Relaxed structures from a DFT study of a Si dangling bond (backed by three Si, a model of the Pb1 centre) near the interface of SiO2 on Si(001)

They can include metastable forms and reference structures, such as a clean host or a free molecule. Learned potentials proposed many of the starting structures, and made any amorphous part.

A reaction's end (H6O86Si166, charge +1, net moment 1 μB), relaxed in r2SCAN:
258
Lattice="12.1738 0 0 0 12.1738 0 -0.3008 0.1299 29.8115" pbc="T T T"
O 5.977 6.065 0.092
Si 9.412 11.26 0.099
O 3.833 1.361 0.231
Si 2.464 8.956 0.381
Si 2.245 0.92 0.542
Si 5.162 2.222 0.51
O 10.478 10.106 0.454
Si 4.474 5.603 0.623
Si 11.739 7.669 0.618
Si 11.888 3.9 0.711
Si 7.476 6.589 0.652
Si 7.207 10.493 0.655
Si 9.532 3.28 0.904
O 9.904 0.319 1.005
H 6.129 1.103 1.161
Si 2.314 10.976 1.667
Si 3.514 7.368 1.821
Si 1.106 2.439 1.938
Si 7.224 8.534 1.941
Si 10.933 9.43 1.907
Si 8.428 4.971 2.047
Si 12.107 5.859 1.969
Si 4.798 3.822 2.106
Si 6.212 11.979 2.117
Si 9.683 1.392 2.222
Si 5.331 7.996 3.242
Si 0.523 10.41 3.171
Si 4.128 11.54 3.171
Si 2.903 3.132 3.317
Si 1.768 6.633 3.252
Si 9.069 9.088 3.322
Si 6.67 4.275 3.417
Si 10.266 5.553 3.392
Si 7.879 0.666 3.509
Si 11.595 1.781 3.461
Si 1.136 8.54 4.546
Si 3.556 1.226 4.575
Si 4.767 9.784 4.646
Si 10.887 3.678 4.701
Si 2.371 4.919 4.726
Si 5.998 6.168 4.651
Si 8.478 10.919 4.712
Si -0.037 12.103 4.729
Si 7.21 2.476 4.81
Si 9.671 7.339 4.765
Si 1.788 0.603 6.028
Si 5.34 1.828 6.039
Si 4.208 5.521 6.048
Si 11.538 7.967 6.03
Si 2.935 9.146 5.985
Si 6.607 10.357 6.031
Si 9.079 3.07 6.091
Si 0.53 4.302 6.056
Si 7.814 6.731 6.061
Si 10.291 11.545 6.076
Si 9.678 1.223 7.41
Si 1.152 2.451 7.377
Si 4.782 3.673 7.395
Si 8.438 4.902 7.423
Si -0.062 6.13 7.402
Si 3.576 7.346 7.391
Si 7.213 8.545 7.423
Si 10.899 9.743 7.441
Si 2.368 10.96 7.391
Si 5.995 12.186 7.393
Si 7.831 0.634 8.746
Si 11.504 1.854 8.754
Si 2.963 3.074 8.752
Si 6.609 4.269 8.768
Si 10.279 5.519 8.758
Si 1.761 6.722 8.761
Si 5.395 7.931 8.781
Si 9.052 9.138 8.784
Si 0.546 10.388 8.776
Si 4.18 11.566 8.761
Si -0.067 0.05 10.129
Si 3.569 1.241 10.103
Si 7.239 2.455 10.124
Si 10.904 3.69 10.116
Si 2.38 4.895 10.125
Si 5.993 6.087 10.146
Si 9.644 7.3 10.148
Si 1.135 8.543 10.109
Si 4.792 9.759 10.13
Si 8.441 10.992 10.112
Si 1.753 0.658 11.494
Si 5.398 1.843 11.457
Si 9.068 3.101 11.476
Si 0.573 4.275 11.484
Si 4.176 5.491 11.534
Si 7.821 6.675 11.521
Si 11.486 7.923 11.47
Si 2.957 9.133 11.46
Si 6.616 10.393 11.474
Si 10.264 11.623 11.466
Si 9.685 1.296 12.832
Si -0.028 6.1 12.823
Si 7.192 8.545 12.801
Si 10.835 9.764 12.78
Si 2.338 10.958 12.782
Si 6 12.221 12.84
Si 1.193 2.482 12.902
Si 4.813 3.635 12.863
Si 8.45 4.862 12.93
Si 3.539 7.343 12.871
Si 8.994 9.196 14.133
Si 0.503 10.323 14.101
Si 4.145 11.551 14.145
Si 7.833 0.748 14.171
Si 11.501 1.903 14.221
Si 10.36 5.512 14.198
Si 5.38 7.977 14.183
Si 3.055 3.01 14.299
Si 6.584 4.224 14.293
Si 1.741 6.694 14.266
Si 8.372 11.066 15.448
Si -0.097 12.153 15.428
Si 5.982 6.161 15.508
Si 9.724 7.401 15.45
Si 3.595 1.101 15.642
Si 10.931 3.713 15.645
Si 2.51 4.888 15.617
Si 1.053 8.546 15.572
Si 4.779 9.783 15.566
Si 7.157 2.391 15.762
Si 7.949 6.588 16.671
Si 10.282 11.443 16.734
Si 1.776 0.106 16.82
Si 2.832 9.356 16.832
Si 6.446 10.929 16.794
Si 8.902 3.552 16.898
Si 0.687 4.326 16.942
Si 11.253 8.466 16.902
Si 5.544 1.052 17.012
Si 4.309 5.571 17.033
O 8.303 5.062 17.148
O 10.735 9.962 17.267
O 2.325 10.824 17.336
O 0.411 5.789 17.605
H 4.797 4.348 17.74
H 10.037 0.159 17.9
O 7.851 7.622 17.93
O 1.258 0.769 18.213
O 1.034 3.357 18.211
O 3.065 8.423 18.173
O 6.897 10.161 18.187
O 9.261 3.097 18.432
O 11.35 7.848 18.41
Si 4.143 7.303 18.665
Si 7.031 8.677 18.829
Si 11.726 6.35 18.853
O 10.392 5.467 19.003
O 5.535 8.082 18.97
Si 1.581 2.097 19.061
Si 4.609 1.358 19.211
O 3.193 2.193 19.245
Si 9.682 4.148 19.603
O 4.339 12.028 19.805
O 3.711 6.722 20.142
O 5.616 2.157 20.201
O 0.445 6.345 20.181
O 7.829 8.814 20.224
O 8.393 4.636 20.416
O 0.788 1.979 20.468
O 10.761 3.421 20.524
H 2.144 11 20.576
O 6.061 5.725 20.788
Si 3.471 11.391 21.044
O 10.587 0.873 21.147
O 8 1.495 21.073
H 2.433 7.97 21.109
O 8.695 11.163 21.116
Si 11.537 2.195 21.2
Si 4.702 6.361 21.395
Si 6.552 2.051 21.516
Si 7.269 4.938 21.511
Si 8.124 9.711 21.538
Si 9.098 0.453 21.644
Si 0.562 6.947 21.671
O 4.223 10.104 21.678
O 1.765 8.014 21.801
O 6.731 3.538 22.131
O 11.354 7.685 22.052
O 3.346 0.354 22.196
O 5.07 7.702 22.207
O 4.001 5.25 22.334
O 6.734 9.821 22.346
O 9.222 9.067 22.514
O 5.861 1.092 22.638
O 0.764 5.671 22.649
Si 5.242 9.262 22.592
O 11.775 2.636 22.741
O 7.796 5.872 22.728
Si 4.331 1.143 23.197
O 3.88 2.689 23.167
O 9.979 4.582 23.186
Si 10.415 8.264 23.215
O 9.002 0.541 23.263
Si 3.867 4.234 23.584
Si 8.971 5.678 23.821
Si 10.991 3.512 23.854
O 9.762 7.056 24.085
Si 1.064 5.303 24.183
O 11.295 9.171 24.238
O 4.976 9.428 24.194
O 2.451 4.509 24.304
O 11.25 0.235 24.493
Si 9.806 0.949 24.593
O 4.234 0.457 24.671
O -0.101 4.318 24.748
O 5.035 4.498 24.686
O 10.069 2.535 24.751
O 1.122 6.664 25.038
O 1.672 12.016 24.957
O 4.829 7.043 25.142
O 8.384 5.154 25.225
Si 5.436 8.508 25.448
O 7.063 8.501 25.609
Si 0.199 12.168 25.613
Si 3.071 12.284 25.741
Si 11.177 9.393 25.845
O 8.988 0.477 25.889
Si 4.951 5.607 25.86
O 9.582 9.455 26.111
O -0.243 10.762 26.324
Si 1.106 7.383 26.479
O 2.253 8.525 26.499
O 0.297 1.332 26.572
Si 8.068 9.271 26.626
O 2.903 1.402 26.722
Si 7.773 5.077 26.701
O 11.854 8.145 26.65
O 3.296 11.013 26.712
O 3.677 5.263 26.777
O 6.283 5.695 26.766
O 4.814 8.98 26.874
O 7.431 10.747 26.862
O 7.556 3.529 27.11
Si 3.318 9.488 27.236
Si 8.239 12.108 27.186
Si 1.55 1.938 27.441
O 1.749 3.556 27.621
O 1.379 6.22 27.602
O 8.746 5.87 27.735
O 7.216 1.032 27.786
Si 2.469 5.018 27.805
O 8.17 8.466 28.026
Si 7.258 2.546 28.337
O 9.314 11.769 28.352
Si 8.748 7.14 28.77
O 3.023 9.398 28.833
O 1.287 1.22 28.878
O 5.784 2.751 29.053
H -0.186 4.257 29.112
O 3.158 5.142 29.28
O 10.271 7.413 29.315
O 8.434 2.799 29.404
O 0.674 8.452 29.799

A reaction's end (H6O86Si166, charge +1, net moment 1 μB), relaxed in r2SCAN:
258
Lattice="12.1738 0 0 0 12.1738 0 -0.3008 0.1299 29.8115" pbc="T T T"
O 5.966 6.009 0.069
Si 9.42 11.305 0.113
O 3.81 1.414 0.201
Si 2.461 8.97 0.382
Si 2.262 0.938 0.528
Si 7.523 6.291 0.494
O 10.39 10.065 0.455
Si 4.451 5.529 0.64
Si 11.738 7.669 0.617
Si 5.278 1.968 0.684
Si 11.922 3.914 0.723
Si 7.164 10.709 0.665
Si 9.584 3.266 0.895
O 10.005 0.309 1.042
H 7.566 7.813 1.006
Si 2.327 10.996 1.669
Si 3.52 7.352 1.794
Si 6.091 0.149 1.94
Si 1.12 2.44 1.95
Si 10.921 9.437 1.9
Si 12.12 5.872 1.976
Si 4.808 3.747 2.091
Si 8.423 4.901 2.104
Si 7.166 8.89 2.12
Si 9.706 1.397 2.238
Si 4.166 11.574 3.15
Si 0.522 10.432 3.153
Si 2.91 3.145 3.33
Si 1.78 6.65 3.259
Si 5.301 7.998 3.25
Si 7.827 0.707 3.433
Si 6.62 4.277 3.446
Si 10.275 5.58 3.395
Si 9.111 9.146 3.392
Si 11.604 1.809 3.476
Si 1.132 8.563 4.538
Si 3.547 1.228 4.576
Si 4.757 9.822 4.635
Si 10.885 3.7 4.713
Si 2.37 4.93 4.731
Si 6.007 6.188 4.663
Si 8.452 11.004 4.708
Si -0.04 12.118 4.728
Si 7.215 2.483 4.813
Si 9.665 7.35 4.786
Si 1.784 0.617 6.032
Si 5.335 1.837 6.035
Si 11.541 7.985 6.033
Si 2.933 9.165 5.979
Si 6.6 10.379 6.026
Si 9.074 3.089 6.096
Si 0.53 4.327 6.064
Si 4.204 5.542 6.051
Si 7.81 6.749 6.08
Si 10.28 11.583 6.073
Si 9.678 1.249 7.421
Si 1.146 2.466 7.379
Si 4.784 3.686 7.391
Si 8.433 4.915 7.432
Si -0.065 6.15 7.41
Si 3.571 7.366 7.39
Si 7.21 8.573 7.426
Si 10.886 9.768 7.431
Si 2.364 10.975 7.392
Si 5.987 12.203 7.396
Si 7.827 0.648 8.747
Si 2.961 3.089 8.749
Si 11.503 1.872 8.763
Si 6.602 4.282 8.773
Si 10.276 5.535 8.764
Si 1.76 6.738 8.765
Si 5.391 7.949 8.78
Si 9.05 9.155 8.786
Si 0.538 10.403 8.771
Si 4.175 11.579 8.764
Si -0.069 0.062 10.13
Si 3.565 1.255 10.103
Si 7.235 2.467 10.127
Si 10.902 3.706 10.123
Si 2.377 4.907 10.124
Si 5.989 6.103 10.146
Si 1.128 8.559 10.109
Si 4.788 9.773 10.133
Si 8.439 11.007 10.114
Si 9.639 7.315 10.15
Si 1.751 0.668 11.495
Si 5.394 1.852 11.459
Si 9.065 3.111 11.479
Si 0.573 4.287 11.487
Si 4.173 5.503 11.534
Si 7.817 6.687 11.522
Si 11.482 7.935 11.471
Si 2.952 9.144 11.46
Si 6.614 10.402 11.476
Si 10.263 11.634 11.469
Si 5.998 0.055 12.841
Si 9.683 1.305 12.833
Si -0.029 6.111 12.824
Si 7.189 8.555 12.804
Si 10.833 9.773 12.782
Si 2.336 10.968 12.784
Si 1.191 2.49 12.903
Si 4.81 3.644 12.862
Si 8.447 4.872 12.932
Si 3.535 7.353 12.872
Si 8.992 9.202 14.136
Si 0.501 10.329 14.103
Si 4.144 11.556 14.147
Si 7.832 0.751 14.172
Si 11.501 1.908 14.221
Si 10.359 5.52 14.197
Si 5.377 7.982 14.185
Si 3.055 3.016 14.3
Si 6.581 4.229 14.294
Si 1.739 6.702 14.268
Si -0.099 12.158 15.429
Si 5.979 6.165 15.51
Si 9.721 7.406 15.453
Si 8.372 11.071 15.451
Si 3.595 1.106 15.641
Si 10.932 3.72 15.642
Si 2.51 4.894 15.616
Si 1.05 8.551 15.575
Si 4.777 9.786 15.569
Si 7.155 2.394 15.76
Si 7.947 6.586 16.672
Si 10.283 11.446 16.738
Si 1.776 0.109 16.817
Si 2.83 9.359 16.837
Si 6.446 10.928 16.797
Si 8.902 3.55 16.89
Si 0.687 4.331 16.941
Si 11.25 8.468 16.906
Si 5.544 1.051 17.012
Si 4.306 5.574 17.036
O 8.302 5.059 17.146
O 10.735 9.965 17.272
O 2.325 10.83 17.337
O 0.413 5.794 17.605
H 4.797 4.347 17.734
H 10.039 0.161 17.904
O 7.845 7.616 17.933
O 1.254 0.774 18.208
O 1.037 3.362 18.21
O 3.061 8.428 18.179
O 6.896 10.157 18.189
O 9.269 3.086 18.419
O 11.344 7.846 18.414
Si 4.136 7.305 18.671
Si 7.026 8.673 18.833
Si 11.721 6.347 18.852
O 10.391 5.457 18.995
O 5.53 8.081 18.977
Si 1.582 2.099 19.057
Si 4.608 1.351 19.209
O 3.194 2.19 19.242
Si 9.682 4.136 19.592
O 4.336 12.022 19.803
O 3.702 6.724 20.15
O 5.615 2.148 20.199
O 0.432 6.334 20.184
O 7.825 8.803 20.228
O 8.382 4.622 20.391
O 0.788 1.977 20.462
O 10.755 3.411 20.522
H 2.141 10.999 20.578
O 6.05 5.712 20.78
Si 3.467 11.389 21.046
O 10.588 0.861 21.138
O 7.996 1.465 21.062
H 2.408 7.973 21.12
O 8.717 11.136 21.128
Si 11.536 2.185 21.194
Si 4.699 6.357 21.397
Si 6.555 2.034 21.51
Si 7.265 4.923 21.491
Si 8.123 9.692 21.546
Si 9.103 0.436 21.64
Si 0.549 6.928 21.678
O 4.214 10.1 21.682
O 1.729 8.022 21.8
O 6.74 3.523 22.121
O 11.329 7.63 22.08
O 3.346 0.356 22.193
O 5.074 7.698 22.206
O 4.004 5.249 22.344
O 6.728 9.824 22.343
O 9.199 9.024 22.529
O 5.863 1.082 22.637
O 0.788 5.647 22.641
Si 5.238 9.259 22.592
O 11.78 2.617 22.735
O 7.804 5.857 22.702
Si 4.334 1.139 23.197
O 3.891 2.688 23.174
O 9.989 4.559 23.17
Si 10.39 8.221 23.236
O 9.005 0.537 23.258
Si 3.876 4.232 23.595
Si 10.999 3.493 23.849
Si 8.961 5.634 23.806
O 9.732 7.017 24.115
Si 1.072 5.289 24.181
O 11.27 9.137 24.25
O 4.974 9.423 24.194
O 2.464 4.505 24.322
O 11.257 0.215 24.48
Si 9.814 0.931 24.587
O 4.236 0.449 24.669
O -0.095 4.304 24.741
O 5.048 4.498 24.693
O 10.079 2.517 24.753
O 1.675 11.999 24.948
O 1.115 6.658 25.028
O 4.825 7.041 25.15
O 8.345 5.044 25.173
Si 5.434 8.507 25.45
O 7.062 8.508 25.611
Si 0.203 12.152 25.604
Si 3.071 12.276 25.737
O 9 0.44 25.879
Si 4.963 5.607 25.868
Si 11.178 9.373 25.855
O 9.588 9.424 26.15
O -0.242 10.745 26.315
Si 1.114 7.37 26.472
O 2.26 8.513 26.49
O 0.296 1.315 26.561
Si 8.067 9.25 26.645
O 2.898 1.389 26.719
Si 7.772 5.025 26.665
O 11.863 8.13 26.66
O 3.297 11.004 26.705
O 3.706 5.25 26.804
O 6.314 5.715 26.752
O 4.817 8.977 26.879
O 7.457 10.727 26.914
O 7.492 3.52 27.167
Si 3.317 9.482 27.233
Si 8.269 12.097 27.198
Si 1.546 1.926 27.438
O 1.741 3.547 27.596
O 8.828 5.83 27.619
O 1.391 6.205 27.588
O 7.245 1.017 27.791
Si 2.472 4.996 27.802
O 8.152 8.401 28.029
Si 7.28 2.51 28.4
O 9.355 11.796 28.366
Si 8.801 7.067 28.678
O 3.015 9.397 28.828
O 1.262 1.222 28.877
H -0.161 4.282 29.124
O 5.886 2.655 29.235
O 3.125 5.123 29.29
O 10.277 7.375 29.305
O 8.546 2.788 29.364
O 0.667 8.463 29.802

A reaction's end (H6O86Si166, charge +1, net moment 1 μB), relaxed in r2SCAN:
258
Lattice="12.1738 0 0 0 12.1738 0 -0.3008 0.1299 29.8115" pbc="T T T"
O 5.963 6.092 0.112
Si 9.488 11.337 0.071
O 3.815 1.392 0.206
Si 2.46 8.969 0.381
Si 2.262 0.934 0.525
O 10.476 10.12 0.454
Si 4.481 5.534 0.635
Si 7.474 6.573 0.641
Si 11.744 7.676 0.618
Si 7.245 10.693 0.565
Si 5.293 1.925 0.679
Si 11.92 3.915 0.717
Si 9.572 3.301 0.883
O 10.035 0.367 0.987
Si 7.481 8.675 1.716
Si 2.331 10.99 1.667
Si 3.461 7.312 1.796
Si 6.127 0.079 1.903
Si 1.122 2.441 1.942
Si 10.963 9.455 1.898
Si 8.42 4.963 2.047
Si 12.1 5.869 1.975
Si 4.827 3.728 2.069
Si 9.712 1.419 2.209
H 6.119 8.782 2.525
Si 4.183 11.548 3.127
Si 0.543 10.43 3.167
Si 2.925 3.135 3.312
Si 1.741 6.63 3.28
Si 9.119 9.126 3.339
Si 7.84 0.688 3.398
Si 6.651 4.263 3.404
Si 10.257 5.558 3.39
Si 5.068 7.907 3.422
Si 11.605 1.805 3.466
Si 3.559 1.214 4.557
Si 1.121 8.555 4.552
Si 10.889 3.69 4.707
Si 2.37 4.907 4.729
Si 6.027 6.132 4.679
Si 4.713 9.837 4.687
Si 8.445 10.976 4.662
Si -0.041 12.117 4.725
Si 7.226 2.468 4.782
Si 9.667 7.343 4.76
Si 1.789 0.61 6.02
Si 5.346 1.828 6.014
Si 11.526 7.977 6.034
Si 2.898 9.159 6.016
Si 6.608 10.364 6.019
Si 9.076 3.073 6.082
Si 0.529 4.311 6.064
Si 4.194 5.525 6.059
Si 7.824 6.75 6.078
Si 10.267 11.56 6.05
Si 9.675 1.23 7.405
Si 1.15 2.454 7.375
Si 4.788 3.667 7.388
Si 8.437 4.901 7.42
Si -0.066 6.14 7.405
Si 3.57 7.354 7.399
Si 7.209 8.564 7.427
Si 10.879 9.762 7.428
Si 2.349 10.981 7.409
Si 5.991 12.195 7.384
Si 7.828 0.638 8.741
Si 2.962 3.077 8.747
Si 11.501 1.856 8.752
Si 6.606 4.274 8.766
Si 10.276 5.523 8.759
Si 1.755 6.727 8.767
Si 5.392 7.941 8.783
Si 9.048 9.148 8.787
Si 0.524 10.399 8.778
Si 4.178 11.574 8.759
Si -0.076 0.058 10.134
Si 3.567 1.247 10.103
Si 7.237 2.459 10.121
Si 10.901 3.692 10.115
Si 2.377 4.896 10.123
Si 5.99 6.093 10.144
Si 9.639 7.305 10.147
Si 1.125 8.552 10.108
Si 4.787 9.768 10.131
Si 8.436 11 10.114
Si 1.75 0.662 11.493
Si 5.396 1.847 11.457
Si 9.065 3.103 11.475
Si 0.57 4.276 11.483
Si 4.172 5.496 11.532
Si 7.817 6.679 11.52
Si 11.48 7.926 11.471
Si 2.95 9.139 11.457
Si 6.612 10.397 11.476
Si 10.258 11.628 11.471
Si 9.68 1.3 12.835
Si -0.031 6.101 12.822
Si 7.189 8.549 12.802
Si 10.831 9.767 12.781
Si 2.334 10.963 12.782
Si 5.997 12.225 12.841
Si 1.189 2.484 12.903
Si 4.81 3.638 12.861
Si 8.446 4.864 12.929
Si 3.533 7.348 12.867
Si 8.99 9.197 14.135
Si 0.5 10.325 14.102
Si 4.142 11.553 14.146
Si 7.829 0.749 14.174
Si 11.498 1.905 14.223
Si 10.357 5.512 14.197
Si 5.374 7.979 14.181
Si 3.053 3.012 14.299
Si 6.58 4.226 14.293
Si 1.738 6.697 14.264
Si 8.369 11.067 15.449
Si -0.1 12.155 15.43
Si 5.976 6.164 15.506
Si 9.722 7.401 15.45
Si 3.592 1.102 15.642
Si 10.925 3.715 15.648
Si 2.508 4.891 15.614
Si 1.051 8.547 15.572
Si 4.775 9.784 15.567
Si 7.152 2.392 15.762
Si 7.944 6.59 16.667
Si 10.279 11.443 16.736
Si 1.774 0.106 16.821
Si 2.83 9.355 16.835
Si 6.443 10.928 16.795
Si 8.894 3.553 16.902
Si 0.684 4.329 16.938
Si 11.251 8.466 16.904
Si 5.541 1.05 17.012
Si 4.306 5.572 17.034
O 8.292 5.062 17.143
O 10.732 9.962 17.267
O 2.321 10.824 17.336
O 0.408 5.792 17.602
H 4.797 4.345 17.731
H 10.034 0.159 17.902
O 7.847 7.624 17.924
O 1.258 0.772 18.213
O 1.035 3.359 18.204
O 3.063 8.423 18.177
O 6.891 10.16 18.189
O 9.245 3.101 18.438
O 11.352 7.85 18.412
Si 4.139 7.301 18.671
Si 7.028 8.675 18.83
Si 11.72 6.348 18.85
O 10.381 5.469 18.986
O 5.534 8.078 18.973
Si 1.583 2.101 19.056
Si 4.606 1.357 19.21
O 3.195 2.199 19.237
Si 9.678 4.154 19.604
O 4.331 12.029 19.805
O 3.711 6.719 20.149
O 5.614 2.154 20.2
O 0.431 6.326 20.181
O 7.83 8.808 20.222
O 8.402 4.648 20.434
O 0.795 1.988 20.465
O 10.769 3.431 20.514
H 2.136 11.011 20.586
O 6.065 5.722 20.8
O 7.998 1.475 21.05
O 10.592 0.877 21.116
H 2.41 7.972 21.114
O 8.718 11.147 21.111
Si 3.465 11.396 21.051
Si 11.539 2.2 21.189
Si 4.705 6.361 21.402
Si 6.557 2.036 21.509
Si 7.27 4.93 21.525
Si 8.127 9.704 21.537
Si 9.109 0.447 21.622
Si 0.548 6.93 21.672
O 4.215 10.105 21.677
O 1.726 8.026 21.788
O 6.74 3.521 22.128
O 11.326 7.633 22.065
O 3.351 0.359 22.203
O 5.071 7.707 22.207
O 4.005 5.251 22.342
O 6.731 9.831 22.332
O 9.208 9.043 22.52
O 5.871 1.076 22.632
O 0.788 5.656 22.644
Si 5.241 9.268 22.589
O 11.771 2.635 22.732
O 7.781 5.85 22.76
O 9.023 0.549 23.238
Si 4.346 1.138 23.204
O 3.909 2.688 23.177
O 9.978 4.577 23.199
Si 10.397 8.236 23.225
Si 3.882 4.233 23.594
Si 8.96 5.655 23.85
Si 10.998 3.508 23.855
O 9.737 7.043 24.114
Si 1.079 5.294 24.181
O 11.293 9.148 24.23
O 4.979 9.438 24.191
O 2.464 4.497 24.312
O 11.278 0.229 24.463
Si 9.831 0.938 24.569
O 4.251 0.45 24.677
O -0.09 4.313 24.744
O 5.052 4.511 24.691
O 10.087 2.522 24.754
O 1.692 12.006 24.948
O 1.137 6.66 25.031
O 4.825 7.056 25.139
O 8.388 5.105 25.252
Si 5.441 8.518 25.444
O 7.069 8.518 25.598
Si 0.216 12.162 25.595
Si 3.084 12.28 25.744
O 9.009 0.439 25.848
Si 11.189 9.382 25.835
Si 4.958 5.623 25.862
O 9.597 9.437 26.114
O -0.232 10.754 26.301
Si 1.12 7.375 26.474
O 2.267 8.518 26.501
O 0.308 1.324 26.555
O 11.869 8.139 26.645
Si 8.083 9.259 26.625
O 2.909 1.397 26.722
Si 7.756 5.052 26.724
O 3.299 11.01 26.72
O 3.689 5.266 26.781
O 6.294 5.737 26.762
O 4.827 8.986 26.875
O 7.477 10.738 26.9
O 7.462 3.529 27.164
Si 3.328 9.484 27.239
Si 8.302 12.101 27.179
Si 1.554 1.933 27.438
O 1.75 3.553 27.608
O 1.385 6.212 27.595
O 7.285 1.018 27.787
Si 2.476 5.009 27.801
O 8.754 5.827 27.755
O 8.174 8.426 28.01
O 9.421 11.801 28.317
Si 7.287 2.511 28.394
Si 8.76 7.114 28.761
O 3.034 9.387 28.838
O 1.267 1.221 28.873
H -0.15 4.293 29.123
O 5.891 2.619 29.231
O 3.153 5.147 29.278
O 10.273 7.408 29.321
O 8.554 2.806 29.351
O 0.675 8.457 29.791
